Relaxed structures: Imm2 SrSi6N8(010) on R-3m NaHoS2(10-11)

3 cells of SrSi6N8(010) on 4 of NaHoS2(10-11), with [101] along [2-31-1]; the film is strained by −3.4% and −4.5% in the plane and +2.5% along its normal. The learned potential PET-MAD placed the film on the substrate, for up to three pairs of terminations. DFT then relaxed up to 6 Å on each side of the interface, with the rest of the substrate held and the rest of the film rigid, and the same atoms of each slab alone.

The interface (24 Ho, 96 N, 24 Na, 48 S, 72 Si and 12 Sr atoms), relaxed in r2SCAN+rVV10:
276
Lattice="-5.8987 -6.6479 0 9.8311 -6.6479 0 0 0 51.84" pbc="T T F"
Na 5.865 -9.884 6.601
Na 3.898 -3.237 6.601
S -0.031 -8.156 7.122
S 7.834 -8.156 7.122
S 3.965 -8.08 7.078
S 1.998 -1.432 7.078
Ho 1.944 -6.767 8.112
Ho -0.023 -0.119 8.112
Ho -1.943 -6.674 8.157
Ho 5.921 -6.674 8.157
S -3.957 -4.889 8.833
S 3.908 -4.889 8.833
S 1.993 -11.578 8.886
S 0.026 -4.93 8.886
Na 0.031 -9.618 9.648
Na 3.904 -9.606 9.633
Na -1.936 -2.97 9.648
Na 1.937 -2.958 9.633
S -1.977 -7.669 10.601
S 1.977 -7.678 10.596
S 5.888 -7.669 10.601
S 0.011 -1.03 10.596
Ho -3.936 -5.924 11.41
Ho 0.005 -5.934 11.406
Ho 3.929 -5.924 11.41
Ho 7.87 -5.934 11.406
S 3.933 -10.911 12.292
S -1.966 -4.263 12.292
S 1.966 -4.263 12.292
S 5.899 -4.263 12.292
Na -1.966 -8.974 13.108
Na 1.966 -8.974 13.108
Na 5.899 -8.974 13.108
Na 0 -2.326 13.108
S -3.932 -7.037 13.924
S 0 -7.037 13.924
S 3.932 -7.037 13.924
S 7.865 -7.037 13.924
Ho 3.932 -12.007 14.786
Ho -1.966 -5.359 14.786
Ho 1.966 -5.359 14.786
Ho 5.899 -5.359 14.786
S 1.966 -10.33 15.647
S 5.899 -10.33 15.647
S 0 -3.682 15.647
S 3.933 -3.682 15.647
Na 0 -8.393 16.464
Na 3.932 -8.393 16.464
Na 7.865 -8.393 16.464
Na 1.966 -1.745 16.464
S 3.932 -13.103 17.28
S -1.966 -6.455 17.28
S 1.966 -6.455 17.28
S 5.899 -6.455 17.28
Ho 1.966 -11.426 18.141
Ho -3.932 -4.778 18.141
Ho 0 -4.778 18.141
Ho 3.932 -4.778 18.141
S 0 -9.748 19.003
S 3.933 -9.748 19.003
S -1.966 -3.1 19.003
S 1.966 -3.1 19.003
Na -1.966 -7.811 19.819
Na 1.966 -7.811 19.819
Na 5.899 -7.811 19.819
Na 0 -1.163 19.819
S -3.932 -5.874 20.636
S 0 -5.874 20.636
S 3.932 -5.874 20.636
S 7.865 -5.874 20.636
Ho 3.929 -10.859 21.529
Ho -2.002 -4.181 21.505
Ho 1.963 -4.211 21.546
Ho 5.937 -4.233 21.618
S 5.87 -9.324 22.401
S 0.006 -2.619 22.547
S -1.981 -9.241 22.598
S 1.965 -9.305 22.764
Na -3.858 -7.345 22.907
Na -0.015 -7.3 22.918
Na 4.058 -7.33 22.975
Na 7.768 -7.487 23.058
S 3.958 -12.473 23.707
S -1.857 -5.534 23.822
S 5.993 -5.545 23.854
S 1.919 -5.197 24.112
Ho -0.311 -3.866 25.041
Ho 2.201 -11.266 25.152
Ho -4.042 -4.761 25.242
Ho 3.264 -3.179 25.266
Na 1.929 -7.58 25.379
S 4.129 -9.373 25.561
S 7.316 -9.05 25.635
Na 5.556 -7.133 25.967
S -3.113 -7.196 26.153
S 4.602 -4.757 26.781
N 4.286 -11.878 27.046
N 1.751 -3.122 27.018
N 7.459 -6.088 27.094
N 0.276 -8.268 27.157
N -0.891 -4.064 27.287
N -0.249 -1.295 27.4
N 2.076 -10.189 27.459
N 1.207 -5.7 27.526
Si 3.863 -10.303 27.564
N 3.159 -7.57 27.563
Si -1.534 -2.494 27.573
Si 1.475 -1.503 27.575
Si 9.052 -6.346 27.756
Si -0.049 -6.815 27.863
Si 2.912 -5.967 27.9
Si 6.78 -4.75 27.858
Si 0.683 -4.123 27.945
Si 1.797 -8.55 27.962
N 7.463 -8.997 29.05
N 4.504 -9.888 29.065
N -3.867 -7.733 29.122
Sr -3.094 -5.164 29.124
N -1.022 -6.689 29.182
Sr 4.147 -2.866 29.207
N 6.09 -4.635 29.331
Sr 5.364 -7.455 29.407
N 3.312 -5.308 29.363
Si 9.084 -6.411 30.187
Si 1.832 -8.64 30.304
Si 0.579 -4.181 30.298
Si 4.013 -10.371 30.603
Si -1.626 -2.423 30.571
Si 1.405 -1.504 30.622
Si -0.308 -6.829 30.703
N -0.299 -1.335 30.695
Si 1.032 -11.308 30.754
N 2.321 -10.188 30.839
Si 2.69 -5.917 30.765
N 4.363 -12.019 30.941
N 0.997 -5.744 30.863
N 0.29 -8.407 31.021
N 2.997 -7.584 31.023
N 7.586 -6.206 31.034
N -1.003 -3.981 30.963
N 1.706 -3.139 31.044
N 4.591 -9.508 32.009
N 7.287 -8.699 32.017
N -3.952 -7.301 32.046
N -1.245 -6.461 32.084
N 5.999 -4.258 32.133
N 5.274 -6.87 32.235
N 3.232 -5.101 32.169
N -1.941 -9.088 32.258
N -3.256 -4.654 32.262
Si -0.245 -9.254 32.433
Si 3.941 -7.966 32.421
Si 6.992 -7.052 32.414
Si -4.587 -5.742 32.401
Si -1.553 -4.799 32.406
Si 2.63 -3.517 32.438
Si 6.12 -9.738 32.76
Si -2.401 -7.522 32.76
Si 4.809 -5.306 32.76
N 4.517 -12.289 33.918
Sr 2.467 -10.688 33.915
N 0.326 -8.781 33.917
N 3.206 -7.857 33.918
N 7.535 -6.565 33.917
Sr 1.156 -6.256 33.915
N -0.985 -4.349 33.917
N 1.895 -3.425 33.918
Sr -0.155 -1.824 33.915
Si 6.119 -9.739 35.078
Si -2.401 -7.523 35.078
Si 4.808 -5.307 35.078
Si -0.244 -9.251 35.414
Si 3.945 -7.955 35.412
Si 6.966 -7.035 35.414
Si -4.576 -5.739 35.412
Si -1.555 -4.819 35.414
Si 2.634 -3.523 35.412
N -1.943 -9.086 35.58
N 5.267 -6.87 35.58
N -3.253 -4.654 35.58
N 4.569 -9.514 35.764
N 7.28 -8.684 35.766
N -3.952 -7.299 35.764
N -1.24 -6.468 35.766
N 3.258 -5.082 35.764
N 5.97 -4.252 35.766
N 4.333 -12.008 36.818
N 0.31 -8.407 36.818
N 3.022 -7.576 36.818
N 7.52 -6.191 36.818
N -1.001 -3.975 36.818
N 1.711 -3.144 36.818
N 2.315 -10.193 37.006
N 1.005 -5.761 37.006
N -0.306 -1.329 37.006
Si 0.996 -11.28 37.17
Si 4.014 -10.359 37.167
Si -0.315 -6.848 37.17
Si 2.704 -5.927 37.167
Si -1.626 -2.416 37.17
Si 1.393 -1.495 37.167
Si 1.86 -8.63 37.508
Si 9.069 -6.414 37.508
Si 0.549 -4.198 37.508
N 4.586 -9.889 38.665
N 7.466 -8.965 38.665
N -3.934 -7.673 38.665
Sr 5.416 -7.364 38.663
N -1.054 -6.749 38.665
N 3.275 -5.457 38.665
Sr -3.104 -5.148 38.663
N 6.155 -4.533 38.665
Sr 4.105 -2.932 38.663
Si 1.859 -8.631 39.825
Si 9.068 -6.415 39.825
Si 0.548 -4.199 39.825
Si 0.991 -11.275 40.16
Si 4.017 -10.355 40.16
Si -0.32 -6.843 40.16
Si 2.706 -5.923 40.16
Si -1.631 -2.411 40.16
Si 1.395 -1.491 40.16
N 2.317 -10.195 40.322
N 1.007 -5.763 40.322
N -0.304 -1.331 40.322
N 4.341 -12.009 40.496
N 0.301 -8.41 40.496
N 3.03 -7.577 40.496
N 7.511 -6.194 40.496
N -1.01 -3.978 40.496
N 1.719 -3.145 40.496
N 4.581 -9.524 41.572
N 7.282 -8.696 41.58
N -3.94 -7.308 41.572
N -1.238 -6.48 41.58
N 3.27 -5.092 41.572
N 5.972 -4.264 41.58
N -1.942 -9.091 41.814
N 5.268 -6.875 41.814
N -3.253 -4.659 41.814
Si -0.24 -9.257 41.883
Si 3.946 -7.967 41.884
Si 6.97 -7.041 41.883
Si -4.574 -5.751 41.884
Si -1.551 -4.825 41.883
Si 2.635 -3.535 41.884
Si 6.117 -9.735 42.33
Si -2.403 -7.519 42.33
Si 4.807 -5.303 42.33
N 4.466 -12.289 43.384
N 0.359 -8.735 43.388
N 3.156 -7.857 43.384
N 7.568 -6.52 43.388
N -0.952 -4.303 43.388
N 1.845 -3.425 43.384
Sr 2.457 -10.679 43.497
Sr 1.146 -6.247 43.497
Sr -0.165 -1.815 43.497
Si -0.332 -9.512 44.658
Si 4.147 -8.116 44.664
Si 6.877 -7.296 44.658
Si -4.373 -5.9 44.664
Si -1.643 -5.08 44.658
Si 2.836 -3.684 44.664
Si 6.116 -9.736 44.755
Si -2.405 -7.521 44.755
Si 4.805 -5.305 44.755
N -1.932 -9.132 45.105
N 5.277 -6.916 45.105
N -3.243 -4.7 45.105
N 4.465 -9.611 45.234
N 7.429 -8.724 45.223
N -4.055 -7.394 45.234
N -1.091 -6.508 45.223
N 3.154 -5.178 45.234
N 6.118 -4.292 45.223

The strained slab of Imm2 SrSi6N8(010) alone (96 N, 72 Si and 12 Sr atoms), relaxed in r2SCAN+rVV10:
180
Lattice="-5.8987 -6.6479 0 9.8311 -6.6479 0 0 0 32" pbc="T T F"
N 0.223 -8.508 7.046
N 7.433 -6.292 7.045
N -1.087 -4.076 7.046
N 4.488 -12.057 7.064
N 3.177 -7.625 7.064
N 1.866 -3.193 7.064
N 2.34 -10.244 7.204
N 1.029 -5.812 7.204
N -0.282 -1.38 7.204
Si 1.865 -8.632 7.541
Si 9.075 -6.416 7.541
Si 0.555 -4.2 7.541
Si 1.204 -11.446 7.611
Si 3.946 -10.622 7.618
Si -0.107 -7.014 7.611
Si 2.635 -6.19 7.618
Si -1.417 -2.582 7.611
Si 1.324 -1.758 7.618
Sr 5.416 -7.356 8.769
Sr -3.104 -5.14 8.77
Sr 4.106 -2.924 8.769
N 4.639 -9.854 8.898
N 7.419 -8.981 8.896
N -3.881 -7.638 8.898
N -1.101 -6.765 8.896
N 3.328 -5.422 8.898
N 6.109 -4.549 8.896
Si 1.862 -8.632 9.951
Si 9.072 -6.416 9.951
Si 0.551 -4.2 9.951
Si 0.996 -11.291 10.393
Si 4.029 -10.364 10.395
Si -0.315 -6.859 10.393
Si 2.718 -5.932 10.395
Si -1.625 -2.427 10.393
Si 1.407 -1.5 10.395
N 2.323 -10.201 10.481
N 1.012 -5.769 10.481
N -0.298 -1.337 10.481
N 4.333 -12.02 10.71
N 0.324 -8.416 10.714
N 3.023 -7.588 10.71
N 7.533 -6.2 10.714
N -0.987 -3.984 10.714
N 1.712 -3.157 10.71
N 4.567 -9.522 11.796
N 7.295 -8.689 11.795
N -3.954 -7.306 11.796
N -1.226 -6.473 11.795
N 3.256 -5.09 11.796
N 5.984 -4.257 11.795
N -1.94 -9.087 11.969
N 5.27 -6.871 11.969
N -3.251 -4.655 11.969
Si -0.236 -9.249 12.127
Si 3.94 -7.955 12.13
Si 6.973 -7.033 12.127
Si -4.58 -5.739 12.13
Si -1.547 -4.817 12.127
Si 2.629 -3.523 12.13
Si 6.123 -9.74 12.473
Si -2.397 -7.524 12.473
Si 4.812 -5.308 12.473
N 4.52 -12.291 13.631
Sr 2.47 -10.69 13.628
N 0.329 -8.783 13.63
N 3.209 -7.859 13.631
N 7.539 -6.567 13.63
Sr 1.159 -6.258 13.628
N -0.982 -4.351 13.63
N 1.899 -3.427 13.631
Sr -0.151 -1.826 13.628
Si 6.122 -9.741 14.791
Si -2.398 -7.525 14.791
Si 4.812 -5.309 14.791
Si -0.241 -9.253 15.127
Si 3.948 -7.957 15.126
Si 6.969 -7.037 15.127
Si -4.572 -5.741 15.126
Si -1.551 -4.821 15.127
Si 2.637 -3.525 15.126
N -1.939 -9.088 15.293
N 5.27 -6.872 15.293
N -3.25 -4.656 15.293
N 4.572 -9.517 15.477
N 7.284 -8.686 15.479
N -3.948 -7.301 15.477
N -1.237 -6.47 15.479
N 3.261 -5.085 15.477
N 5.973 -4.254 15.479
N 4.336 -12.01 16.531
N 0.313 -8.409 16.531
N 3.025 -7.578 16.531
N 7.523 -6.193 16.531
N -0.997 -3.977 16.531
N 1.714 -3.146 16.531
N 2.319 -10.195 16.719
N 1.008 -5.763 16.719
N -0.303 -1.331 16.719
Si 0.999 -11.282 16.883
Si 4.018 -10.361 16.88
Si -0.312 -6.85 16.883
Si 2.707 -5.929 16.88
Si -1.623 -2.418 16.883
Si 1.396 -1.497 16.88
Si 1.863 -8.632 17.221
Si 9.072 -6.416 17.221
Si 0.552 -4.2 17.221
N 4.589 -9.891 18.378
N 7.47 -8.967 18.378
N -3.931 -7.675 18.378
Sr 5.42 -7.366 18.376
N -1.051 -6.751 18.378
N 3.278 -5.459 18.378
Sr -3.101 -5.15 18.376
N 6.159 -4.535 18.378
Sr 4.109 -2.934 18.376
Si 1.862 -8.633 19.538
Si 9.072 -6.417 19.538
Si 0.551 -4.201 19.538
Si 0.994 -11.277 19.873
Si 4.02 -10.357 19.873
Si -0.317 -6.845 19.873
Si 2.71 -5.925 19.873
Si -1.628 -2.413 19.873
Si 1.399 -1.493 19.873
N 2.321 -10.197 20.035
N 1.01 -5.765 20.035
N -0.301 -1.333 20.035
N 4.344 -12.011 20.209
N 0.305 -8.412 20.209
N 3.034 -7.579 20.209
N 7.514 -6.196 20.209
N -1.006 -3.98 20.209
N 1.723 -3.147 20.209
N 4.584 -9.526 21.285
N 7.286 -8.698 21.294
N -3.936 -7.31 21.285
N -1.235 -6.482 21.294
N 3.273 -5.094 21.285
N 5.975 -4.266 21.294
N -1.938 -9.092 21.527
N 5.271 -6.877 21.527
N -3.249 -4.66 21.527
Si -0.236 -9.259 21.596
Si 3.949 -7.969 21.597
Si 6.973 -7.043 21.596
Si -4.571 -5.753 21.597
Si -1.547 -4.827 21.596
Si 2.639 -3.537 21.597
Si 6.121 -9.736 22.043
Si -2.4 -7.521 22.043
Si 4.81 -5.304 22.043
N 4.47 -12.291 23.097
N 0.362 -8.737 23.101
N 3.159 -7.859 23.097
N 7.572 -6.521 23.101
N -0.949 -4.306 23.101
N 1.848 -3.428 23.097
Sr 2.46 -10.681 23.21
Sr 1.149 -6.249 23.21
Sr -0.162 -1.817 23.21
Si -0.329 -9.514 24.371
Si 4.15 -8.118 24.377
Si 6.88 -7.298 24.371
Si -4.37 -5.902 24.377
Si -1.64 -5.082 24.371
Si 2.839 -3.686 24.377
Si 6.119 -9.739 24.468
Si -2.401 -7.523 24.468
Si 4.808 -5.307 24.468
N -1.929 -9.134 24.818
N 5.281 -6.918 24.818
N -3.239 -4.702 24.818
N 4.468 -9.613 24.947
N 7.433 -8.726 24.936
N -4.052 -7.396 24.947
N -1.088 -6.51 24.936
N 3.158 -5.181 24.947
N 6.122 -4.294 24.936
